Relaxed structures from a DFT study of an O vacancy near the interface of amorphous ZrO2 on amorphous SiO2

They can include metastable forms and reference structures, such as a clean host or a free molecule. Learned potentials proposed many of the starting structures, and made any amorphous part.

A reaction's end (HO149Si35Zr40, charge +1), relaxed in r2SCAN:
225
Lattice="11 0 0 0 11 0 0 0 24.5741" pbc="T T T"
O 7.017 3.665 0.103
Zr 8.04 7.36 0.068
Si 8.001 2.352 0.177
Zr 3.249 10.732 0.23
O 1.19 3.263 0.545
O 0.732 8.628 0.458
O 7.046 1.218 0.915
Zr 4.334 7.569 0.903
O 9.32 2.79 1.053
Zr 10.615 4.662 1.128
Zr 10.761 10.262 1.242
O 1.547 0.245 1.3
O 8.73 5.768 1.316
O 6.253 8.008 1.269
O 9.021 8.673 1.436
Zr 7.273 10.064 1.515
O 3.938 0.834 1.869
O 3.329 9.202 1.936
O 9.084 0.141 2.022
Zr 2.231 2.127 2.07
O 0.587 5.944 2.346
O 4.175 3.301 2.438
O 3.415 6.67 2.488
Zr 5.674 1.91 2.649
O 7.392 2.967 2.931
O 5.814 10.776 2.922
O 0.268 1.663 3.03
Zr 7.805 4.955 2.971
O 0.223 9.11 2.99
Zr 9.306 1.927 3.125
O 9.788 4.175 3.211
Zr 1.689 7.66 3.266
O 1.756 3.653 3.435
O 7.604 9.229 3.4
O 5.872 5.467 3.468
Zr 9.373 8.299 3.507
Zr 3.677 10.444 3.536
Zr 3.851 4.961 3.617
O 2.61 1.077 3.975
O 8.258 6.629 4.112
O 8.259 0.636 4.435
Zr 0.334 5.042 4.386
O 10.907 7.129 4.581
O 2.715 8.791 4.585
O 5.505 1.674 4.651
O 2.191 6.008 4.664
Zr 6.672 10.241 4.897
Zr 1.169 2.063 5.042
O 10.003 2.427 5.241
O 7.461 4.403 5.312
O 4.667 10.247 5.261
O 3.93 3.895 5.368
Zr 6.551 6.312 5.435
O 6.183 8.286 5.467
O 9.328 9.034 5.484
O 0.351 0.209 5.687
O 4.532 6.329 5.652
O 1.266 3.919 5.907
O 10.101 5.281 6.094
Zr 9.294 0.377 6.153
Zr 4.184 8.412 6.242
Zr 4.571 2.2 6.348
Zr 8.834 3.704 6.502
Zr 9.875 7.307 6.462
O 2.512 1.678 6.673
Zr 2.814 5.194 6.654
O 7.377 10.684 6.78
O 7.939 6.654 7.04
Zr 1.005 10.06 7.177
O 8.54 1.843 7.306
O 0.553 8.04 7.319
O 2.946 9.8 7.306
O 4.966 0.612 7.626
O 6.075 2.886 7.644
O 3.165 7.039 7.582
O 10.007 10.411 7.888
O 3.515 3.701 8.01
O 5.136 8.751 8.024
O 1.281 5.403 8.126
O 10.992 2.797 8.244
Zr 6.881 0.957 8.351
H 10.2 2.255 8.408
O 8.838 4.271 8.477
O 5.659 5.741 8.469
Zr 2.01 2.201 8.61
O 1.259 0.294 8.77
Zr 7.721 6.029 9.029
Zr 4.042 10.427 9.048
Zr 1.748 7.322 9.074
O 9.747 6.597 9.215
Zr 5.187 3.887 9.333
Zr 10.787 4.695 9.309
Zr 4.862 7.423 9.499
O 3.506 1.449 9.668
O 3.155 8.688 9.708
O 6.122 10.467 9.7
O 8.552 1.094 9.78
O 6.938 7.631 9.922
O 0.464 8.846 9.879
Zr 10.326 10.698 9.879
O 6.058 2.177 10.202
O 3.354 6.17 10.182
O 6.973 4.564 10.305
O 0.84 6.092 10.621
Zr 8.039 2.851 10.757
O 9.109 9.309 10.86
O 9.898 3.728 10.955
O 0.084 1.051 11.062
O 3.997 3.792 11.087
Zr 10.326 7.577 11.065
Zr 7.079 9.394 11.129
O 5.087 8.416 11.43
O 3.92 10.709 11.463
Zr 4.21 1.789 11.647
Zr 2.506 5.151 11.717
O 8.796 6.576 11.958
Zr 0.251 2.691 12.115
O 7.289 10.914 12.345
Si 4.169 9.388 12.369
O 2.398 2.044 12.583
O 8.026 2.391 12.648
O 0.4 7.531 12.716
O 5.525 1.724 13.095
O 7.191 8.193 13.131
O 2.877 8.74 13.097
Si 7.061 1.221 13.259
O 0.94 4.396 13.285
O 3.417 5.907 13.33
Si 8.287 6.99 13.417
O 5.169 9.761 13.624
Si 1.856 1.478 14.049
O 0.304 1.861 13.959
O 2.082 10.913 14.127
O 7.617 5.79 14.254
Si 0.025 7.53 14.279
O 9.412 7.715 14.337
Si 6.136 8.675 14.33
Si 2.252 9.37 14.474
O 9.622 4.212 14.623
O 5.335 7.323 14.639
Si 4.305 6.047 14.667
O 7.45 0.915 14.787
Si 0.217 4.604 14.765
O 5.048 4.612 14.871
O 0.838 8.756 14.929
O 2.771 2.202 15.14
O 0.412 6.181 15.061
Si 8.312 4.828 15.371
O 7.063 9.374 15.457
O 3.271 9.211 15.712
Si 7.687 10.825 15.937
O 7.208 3.797 15.974
O 0.694 3.859 16.117
O 3.526 6.301 16.081
Si 5.594 3.864 16.21
O 9.244 10.866 16.401
O 4.973 2.385 16.456
Si 3.422 1.956 16.598
O 8.842 5.738 16.596
O 3.166 0.447 17.066
O 0.348 1.367 17.059
Si 3.382 9.867 17.181
O 6.881 0.236 17.268
Si 0.934 2.874 17.377
O 5.046 4.704 17.502
Si 4.304 6.157 17.505
Si 10.032 0.589 17.63
O 2.537 2.846 17.623
O 5.555 7.17 17.688
O 4.851 9.678 17.749
Si 8.956 5.737 18.199
O 2.417 9.087 18.209
O 9.173 1.723 18.435
Si 6.18 10.296 18.356
O 10.326 6.464 18.638
O 3.249 6.535 18.671
O 0.223 3.344 18.758
O 8.782 4.248 18.773
O 7.067 9.008 18.772
O 10.356 10.48 18.766
O 7.797 6.545 18.909
Si 6.536 7.487 18.931
Si 9.703 3.031 19.242
Si 2.639 7.912 19.308
O 5.909 0.173 19.671
Si 10.698 7.18 20.035
O 1.23 7.597 19.952
Si 9.85 10.133 20.27
O 5.852 7.179 20.362
O 9.85 8.523 20.393
O 3.604 8.445 20.516
O 8.376 10.708 20.618
Si 6.959 0.444 20.859
O 9.595 2.863 20.861
O 7.141 2.034 20.986
O 10.479 6.107 21.244
O 10.871 10.852 21.317
Si 4.669 7.571 21.376
Si 8.282 2.82 21.811
O 3.89 6.267 21.938
O 7.728 4.287 22.206
O 6.264 10.916 22.216
O 5.369 8.441 22.576
O 1.043 7.48 22.726
Si 0.383 0.3 22.771
O 0.949 1.838 22.777
Si 10.679 6.549 22.79
O 5.146 4.188 22.914
O 2.548 4.082 22.957
Si 3.822 5.114 23.087
O 1.679 10.252 23.12
O 8.499 2.029 23.23
O 9.429 7.426 23.279
Si 6.097 9.722 23.254
Si 6.637 4.594 23.374
Si 1.926 2.774 23.693
Si 1.573 8.64 23.678
O 6.714 6.131 23.796
O 10.824 5.338 23.862
O 7.498 9.364 23.997
O 10.377 10.995 23.973
O 3.151 8.6 24.056
O 3.052 1.767 24.3
O 3.859 5.88 24.509
O 5.231 10.235 24.545

A reaction's end (HO149Si35Zr40, charge +1), relaxed in HSE06:
225
Lattice="11 0 0 0 11 0 0 0 24.5741" pbc="T T T"
Zr 8.037 7.355 0.125
Si 8.031 2.339 0.23
O 7.036 3.64 0.159
Zr 3.265 10.713 0.291
O 0.755 8.622 0.486
O 1.197 3.271 0.594
O 7.079 1.194 0.948
Zr 4.33 7.555 0.948
O 9.337 2.78 1.117
Zr 10.614 4.661 1.164
O 6.237 8.027 1.287
Zr 10.781 10.227 1.277
O 1.544 0.227 1.364
O 8.732 5.753 1.378
O 9.016 8.665 1.47
Zr 7.3 10.056 1.547
O 3.946 0.821 1.927
O 3.397 9.225 1.944
O 9.116 0.123 2.053
Zr 2.235 2.108 2.118
O 0.59 5.905 2.385
O 4.185 3.284 2.465
O 3.399 6.65 2.515
Zr 5.68 1.896 2.679
O 5.849 10.774 2.949
O 7.406 2.929 2.979
Zr 7.823 4.916 3.032
O 0.218 9.048 3.017
O 0.272 1.658 3.111
Zr 9.31 1.893 3.171
O 9.796 4.149 3.258
Zr 1.675 7.614 3.335
O 7.613 9.203 3.417
O 1.784 3.645 3.45
O 5.876 5.416 3.522
Zr 3.838 4.928 3.634
Zr 9.369 8.266 3.555
Zr 3.695 10.436 3.57
O 2.595 1.046 4.018
O 8.233 6.611 4.129
Zr 0.346 4.993 4.416
O 8.287 0.586 4.468
O 10.895 7.072 4.604
O 2.762 8.761 4.571
O 5.455 1.678 4.652
O 2.181 5.989 4.695
Zr 6.696 10.19 4.918
Zr 1.151 2.008 5.091
O 9.998 2.397 5.296
O 7.522 4.395 5.348
O 4.691 10.222 5.275
O 3.927 3.911 5.393
Zr 6.535 6.286 5.449
O 6.177 8.254 5.499
O 9.322 8.966 5.513
O 4.516 6.344 5.673
O 0.347 0.198 5.845
O 1.286 3.882 5.905
Zr 9.277 0.383 6.218
O 10.136 5.245 6.16
Zr 4.531 2.196 6.342
Zr 4.176 8.42 6.267
Zr 8.868 3.679 6.549
Zr 9.898 7.266 6.497
O 2.507 1.658 6.71
Zr 2.809 5.218 6.668
O 7.373 10.647 6.785
O 7.944 6.599 7.04
O 8.411 1.853 7.256
O 0.558 8.045 7.303
O 2.881 9.801 7.377
Zr 0.921 10.062 7.389
O 4.948 0.596 7.61
O 5.997 2.895 7.609
O 3.217 7.046 7.628
O 3.479 3.739 8.014
O 5.125 8.777 8.039
O 9.928 10.445 7.964
O 1.285 5.512 8.108
Zr 6.825 0.951 8.316
O 0.13 2.939 8.335
O 5.662 5.753 8.449
Zr 1.954 2.244 8.576
O 8.781 4.18 8.598
O 1.149 0.368 8.951
Zr 7.717 6.047 9.01
O 9.741 6.572 9.146
Zr 1.769 7.331 9.074
Zr 4.032 10.433 9.06
Zr 5.17 3.901 9.278
Zr 10.83 4.657 9.292
Zr 4.859 7.428 9.482
O 8.516 1.127 9.716
O 3.519 1.448 9.658
O 3.191 8.679 9.749
O 6.116 10.487 9.707
O 0.479 8.866 9.771
O 6.949 7.643 9.886
Zr 10.243 10.9 9.946
O 6.126 2.235 10.104
H 1.522 3.717 10.211
O 3.37 6.154 10.21
O 6.928 4.625 10.31
Zr 8.108 2.986 10.471
O 0.85 6.106 10.63
O 9.112 9.349 10.767
O 4.009 3.776 11.033
O 9.915 3.826 10.991
Zr 10.332 7.643 10.959
Zr 7.087 9.393 11.082
O 10.729 1.174 11.377
O 5.132 8.409 11.418
O 3.946 10.698 11.441
Zr 4.251 1.776 11.596
Zr 2.522 5.068 11.647
O 8.871 6.644 11.979
Si 4.202 9.383 12.342
O 7.408 10.905 12.279
O 8.267 2.357 12.512
O 2.558 2.069 12.576
Zr 10.384 2.618 12.642
O 0.353 7.794 12.624
O 5.706 1.807 12.948
Si 7.189 1.232 13.139
O 7.228 8.213 13.121
O 2.959 8.713 13.13
O 0.807 4.216 13.201
O 3.388 5.865 13.24
Si 8.36 7.06 13.429
O 5.221 9.797 13.571
Si 1.945 1.502 13.967
O 0.36 1.723 14.077
O 2.22 10.935 14.058
Si 0.056 7.646 14.188
O 7.733 5.848 14.294
Si 6.153 8.698 14.291
O 9.453 7.816 14.36
O 9.621 4.098 14.497
Si 2.339 9.409 14.477
Si 4.289 6.068 14.567
O 5.327 7.341 14.553
O 7.584 0.943 14.68
Si 0.225 4.623 14.684
O 5.053 4.651 14.797
O 0.415 6.204 14.819
O 0.93 8.773 14.928
O 2.754 2.262 15.124
Si 8.357 4.781 15.341
O 7.066 9.418 15.419
O 3.327 9.295 15.748
O 7.185 3.826 15.926
Si 7.689 10.876 15.886
O 3.464 6.325 15.95
O 0.663 3.955 16.076
Si 5.565 3.933 16.162
O 4.91 2.483 16.479
O 9.212 10.927 16.454
Si 3.356 2.034 16.596
O 9.097 5.491 16.576
O 3.053 0.531 17.069
O 0.274 1.487 17.068
O 6.809 0.314 17.155
Si 3.336 9.962 17.219
Si 0.871 2.984 17.359
O 5.06 4.853 17.41
Si 4.198 6.237 17.4
O 2.47 2.945 17.605
O 5.31 7.385 17.638
Si 9.993 0.684 17.667
O 4.765 9.888 17.882
Si 8.915 5.745 18.163
O 2.381 9.108 18.2
Si 6.174 10.428 18.332
O 7.615 6.599 18.403
O 9.125 1.822 18.459
O 3.098 6.509 18.55
O 0.132 3.494 18.71
O 10.189 6.555 18.7
O 7.015 9.09 18.698
Si 6.439 7.578 18.779
O 10.374 10.596 18.803
O 8.683 4.355 18.936
Si 9.651 3.125 19.281
Si 2.596 7.894 19.261
O 6.021 0.331 19.639
O 1.199 7.602 19.94
Si 10.661 7.232 20.08
O 5.91 7.181 20.259
Si 9.895 10.208 20.305
O 3.622 8.351 20.444
O 9.862 8.601 20.422
O 8.43 10.783 20.642
Si 7.012 0.503 20.883
O 9.621 2.904 20.896
O 7.174 2.084 21.084
O 10.451 6.163 21.287
Si 4.725 7.53 21.308
O 10.928 10.885 21.359
Si 8.335 2.855 21.884
O 3.988 6.215 21.904
O 6.3 10.887 22.182
O 7.785 4.315 22.294
O 5.397 8.433 22.497
Si 0.431 0.304 22.824
O 0.993 1.839 22.834
Si 10.675 6.569 22.842
O 1.041 7.496 22.754
O 2.597 4.067 23.002
O 5.19 4.165 22.962
Si 3.872 5.104 23.096
Si 6.1 9.705 23.227
O 1.72 10.25 23.167
O 8.564 2.05 23.289
O 9.424 7.431 23.346
Si 6.667 4.583 23.444
Si 1.599 8.636 23.711
Si 1.956 2.78 23.759
O 10.828 5.354 23.906
O 6.725 6.114 23.875
O 7.472 9.339 24.024
O 10.421 10.977 24.014
O 3.169 8.58 24.098
O 3.05 1.767 24.404
O 3.888 5.903 24.496
O 5.203 10.261 24.47

A reaction's end (HO149Si35Zr40, charge +1), relaxed in HSE06:
225
Lattice="11 0 0 0 11 0 0 0 24.5741" pbc="T T T"
O 7.027 3.686 0.128
Zr 8.034 7.379 0.121
Si 7.997 2.377 0.231
Zr 3.282 10.768 0.275
O 0.741 8.703 0.507
O 1.198 3.287 0.589
Zr 4.322 7.596 0.929
O 7.043 1.252 0.969
O 9.307 2.812 1.118
Zr 10.61 4.664 1.171
O 1.58 0.273 1.331
O 6.23 8.034 1.252
Zr 10.782 10.331 1.318
O 9.006 8.721 1.436
O 8.721 5.837 1.47
Zr 7.257 10.093 1.518
O 3.954 0.883 1.929
O 3.398 9.27 1.94
O 9.049 0.14 2.042
Zr 2.214 2.124 2.127
O 0.626 5.897 2.351
O 4.167 3.363 2.545
O 3.421 6.692 2.51
Zr 5.657 1.958 2.75
O 0.2 1.552 3.05
O 7.378 3.016 3.016
O 0.201 9.104 3.004
O 5.83 10.807 2.974
Zr 7.869 4.987 3.142
Zr 9.269 1.908 3.159
O 9.8 4.159 3.262
Zr 1.658 7.652 3.299
O 7.541 9.16 3.361
O 1.624 3.552 3.48
Zr 9.336 8.296 3.476
O 5.938 5.487 3.637
Zr 3.702 10.466 3.561
Zr 3.943 5.047 3.698
O 2.553 1.036 4.002
O 8.299 6.647 4.308
O 8.213 0.606 4.44
Zr 0.361 5.007 4.396
O 10.907 7.119 4.508
O 2.751 8.77 4.558
O 5.381 1.71 4.698
O 2.183 6.002 4.67
Zr 6.686 10.142 4.904
Zr 1.133 2.021 5.081
O 9.984 2.381 5.281
O 4.686 10.199 5.278
O 3.889 3.905 5.394
O 9.272 9.069 5.407
O 7.567 4.411 5.486
O 6.166 8.215 5.541
Zr 6.539 6.248 5.648
O 4.485 6.329 5.632
O 0.297 0.202 5.807
O 1.258 3.901 5.911
O 10.146 5.297 6.106
Zr 9.225 0.392 6.169
Zr 4.152 8.402 6.23
Zr 9.855 7.316 6.336
Zr 4.474 2.22 6.418
Zr 8.974 3.674 6.622
O 2.448 1.661 6.719
Zr 2.773 5.196 6.652
O 7.325 10.661 6.775
O 8.04 6.723 7.102
O 8.373 1.858 7.24
O 0.474 8.109 7.229
Zr 0.852 10.145 7.38
O 2.791 9.703 7.468
O 4.901 0.561 7.63
O 3.232 7.028 7.594
O 5.932 2.88 7.716
O 9.857 10.468 7.942
O 3.463 3.719 8.002
O 5.105 8.782 8.014
O 1.26 5.575 8.065
O 5.801 5.774 8.236
Zr 6.785 0.949 8.3
O 0.1 3.016 8.303
Zr 1.918 2.277 8.643
O 8.747 4.182 8.636
O 1.03 0.438 8.933
Zr 1.695 7.449 8.878
Zr 7.803 6.067 9.029
Zr 4.017 10.353 9.066
Zr 5.09 4.039 9.337
O 9.794 6.563 9.311
Zr 10.922 4.675 9.376
Zr 4.913 7.377 9.426
O 8.475 1.188 9.729
O 3.445 1.32 9.667
O 0.465 8.97 9.713
O 6.107 10.492 9.734
O 3.211 8.508 9.794
O 6.966 7.654 9.865
Zr 10.186 10.944 9.917
O 3.805 5.776 10.076
O 6.028 2.261 10.193
O 6.851 4.691 10.316
Zr 8.054 3.05 10.464
O 1.079 6.272 10.57
O 9.128 9.364 10.78
O 9.804 3.898 11.032
Zr 10.418 7.703 10.985
O 3.929 3.58 11.136
Zr 7.097 9.364 11.094
O 10.839 1.189 11.354
O 5.158 8.349 11.412
O 3.939 10.617 11.434
Zr 4.44 1.677 11.491
Zr 2.577 5.069 11.525
H 1.726 1.352 11.832
O 8.947 6.69 11.995
Si 4.22 9.309 12.338
O 7.426 10.892 12.273
O 2.375 1.689 12.484
O 8.271 2.344 12.5
Zr 10.393 2.664 12.59
O 0.386 7.799 12.689
O 5.726 1.752 12.993
O 7.262 8.206 13.132
O 2.98 8.664 13.149
Si 7.231 1.208 13.153
O 3.361 5.846 13.216
O 0.822 4.111 13.251
Si 8.404 7.064 13.443
O 5.24 9.762 13.551
Si 1.799 1.331 14.032
O 0.245 1.64 14.081
Si 0.076 7.574 14.242
O 2.068 10.789 14.205
O 7.762 5.833 14.273
Si 6.162 8.663 14.289
O 9.478 7.799 14.413
O 9.609 4.045 14.504
Si 4.275 6.042 14.525
O 5.334 7.304 14.517
Si 2.372 9.27 14.538
O 7.635 0.901 14.686
Si 0.215 4.537 14.709
O 5.053 4.631 14.751
O 0.39 6.112 14.831
O 2.751 2.183 14.995
O 1.014 8.589 15.055
Si 8.359 4.763 15.333
O 7.058 9.383 15.429
O 3.433 9.213 15.751
O 7.18 3.811 15.903
O 3.47 6.302 15.923
Si 7.692 10.835 15.896
O 0.633 3.872 16.103
Si 5.56 3.916 16.114
O 4.906 2.455 16.374
Si 3.366 1.983 16.489
O 9.202 10.863 16.494
O 9.085 5.476 16.576
O 3.091 0.478 16.96
O 6.778 0.288 17.138
O 0.293 1.403 17.084
Si 3.366 9.919 17.206
Si 0.884 2.902 17.372
O 5.045 4.815 17.374
Si 4.207 6.216 17.37
O 2.494 2.873 17.524
O 5.338 7.349 17.607
Si 9.999 0.625 17.692
O 4.75 9.862 17.957
Si 8.923 5.717 18.167
O 2.362 9.091 18.158
Si 6.181 10.403 18.337
O 7.612 6.545 18.445
O 9.146 1.781 18.474
O 3.113 6.506 18.523
O 0.184 3.408 18.742
O 10.187 6.54 18.709
O 7.036 9.064 18.666
Si 6.447 7.555 18.768
O 10.378 10.55 18.836
O 8.734 4.313 18.924
Si 2.593 7.888 19.232
Si 9.685 3.08 19.296
O 6.044 0.312 19.638
O 1.205 7.584 19.923
Si 10.67 7.214 20.088
O 5.896 7.2 20.25
Si 9.893 10.184 20.34
O 3.611 8.371 20.41
O 9.873 8.578 20.458
O 8.421 10.746 20.672
Si 7.017 0.5 20.89
O 9.64 2.881 20.911
O 7.192 2.082 21.06
O 10.48 6.154 21.305
Si 4.708 7.56 21.289
O 10.911 10.894 21.383
Si 8.337 2.855 21.881
O 3.963 6.253 21.887
O 6.278 10.925 22.193
O 7.786 4.322 22.257
O 5.372 8.471 22.477
Si 0.427 0.346 22.836
O 0.995 1.878 22.82
O 1.033 7.529 22.786
O 5.187 4.209 22.923
Si 10.673 6.593 22.855
O 2.589 4.11 22.999
Si 3.869 5.142 23.08
Si 6.094 9.723 23.22
O 1.716 10.295 23.168
O 8.537 2.062 23.295
O 9.419 7.456 23.337
Si 6.669 4.615 23.403
Si 1.962 2.812 23.748
Si 1.58 8.689 23.731
O 6.752 6.147 23.822
O 10.801 5.378 23.926
O 10.427 0.048 24.04
O 7.472 9.356 23.999
O 3.156 8.63 24.097
O 3.074 1.803 24.366
O 3.901 5.942 24.478
O 5.229 10.268 24.497
